Relaxed crystal structures

GaOF (P41212), relaxed in r2SCAN:
{"group": "P4_12_12", "cell": {"a": 4.886, "c": 5.604}, "sites": [["Ga", "4a", 0.0648, 0.0648, 0], ["O", "4a", 0.3328, 0.3328, 0], ["F", "4a", 0.6895, 0.6895, 0]]}

GaOF (Pnma), relaxed in r2SCAN:
{"group": "Pnma", "cell": {"a": 9.173, "b": 3.045, "c": 4.873}, "sites": [["Ga", "4c", 0.1604, 0.25, 0.9856], ["O", "4c", 0.7746, 0.25, 0.1986], ["F", "4c", 0.9661, 0.25, 0.8118]]}

Nb2OF8 (P2/c), relaxed in r2SCAN:
{"group": "P2/c", "cell": {"a": 9.798, "b": 5.1, "c": 14.576, "beta": 106}, "sites": [["Nb", "4g", 0.0573, 0.0873, 0.1576], ["Nb", "4g", 0.3871, 0.253, 0.616], ["O", "4g", 0.2133, 0.0656, 0.646], ["F", "2e", 0, 0.8195, 0.25], ["F", "2f", 0.5, 0.8887, 0.25], ["F", "4g", 0.0538, 0.4127, 0.1023], ["F", "4g", 0.0843, 0.073, 0.9368], ["F", "4g", 0.1276, 0.2286, 0.2889], ["F", "4g", 0.2703, 0.3722, 0.5027], ["F", "4g", 0.3455, 0.5196, 0.6923], ["F", "4g", 0.445, 0.3905, 0.8954], ["F", "4g", 0.4212, 0.0814, 0.0753]]}

Nb2OF8 (C2/m), relaxed in r2SCAN:
{"group": "C2/m", "cell": {"a": 9.204, "b": 4.068, "c": 10.16, "beta": 127.59}, "sites": [["Nb", "4i", 0.0589, 0, 0.2158], ["O", "2a", 0, 0, 0], ["F", "4i", 0.0577, 0.5, 0.216], ["F", "4i", 0.1107, 0, 0.4245], ["F", "4i", 0.808, 0, 0.1201], ["F", "4i", 0.3088, 0, 0.318]]}

InOF (Fddd), relaxed in r2SCAN:
{"group": "Fddd", "origin": 2, "cell": {"a": 7.06, "b": 8.392, "c": 10.224}, "sites": [["In", "16f", 0.125, 0.4246, 0.125], ["O", "16g", 0.125, 0.125, 0.4884], ["F", "16c", 0, 0, 0]]}

Sb7O6F9 (Aem2), relaxed in r2SCAN:
{"group": "Aem2", "cell": {"a": 5.579, "b": 44.951, "c": 6.009}, "sites": [["Sb", "4c", 0.2289, 0.25, 0], ["Sb", "8d", 0.1933, 0.1055, 0.1325], ["Sb", "8d", 0.2041, 0.1744, 0.3837], ["Sb", "8d", 0.2496, 0.0264, 0.4721], ["O", "4a", 0, 0, 0.3461], ["O", "4b", 0.5, 0, 0.3478], ["O", "8d", 0.0485, 0.1469, 0.1705], ["O", "8d", 0.0571, 0.0925, 0.421], ["F", "4c", 0.4424, 0.25, 0.3979], ["F", "8d", 0.1391, 0.2207, 0.7681], ["F", "8d", 0.2554, 0.0443, 0.1664], ["F", "8d", 0.3606, 0.1961, 0.1256], ["F", "8d", 0.4683, 0.1462, 0.3927]]}

SbOF (Pnma), relaxed in r2SCAN:
{"group": "Pnma", "cell": {"a": 6.183, "b": 4.073, "c": 8.52}, "sites": [["Sb", "4c", 0.2072, 0.25, 0.0379], ["O", "4c", 0.9066, 0.25, -0.0501], ["F", "4c", 0.1297, 0.25, 0.2602]]}

SbOF (Pnma), relaxed in r2SCAN:
{"group": "Pnma", "cell": {"a": 8.971, "b": 4.093, "c": 5.522}, "sites": [["Sb", "4c", 0.0714, 0.25, 0.2113], ["O", "4c", 0.4444, 0.25, 0.588], ["F", "4c", 0.2639, 0.25, 0.0423]]}
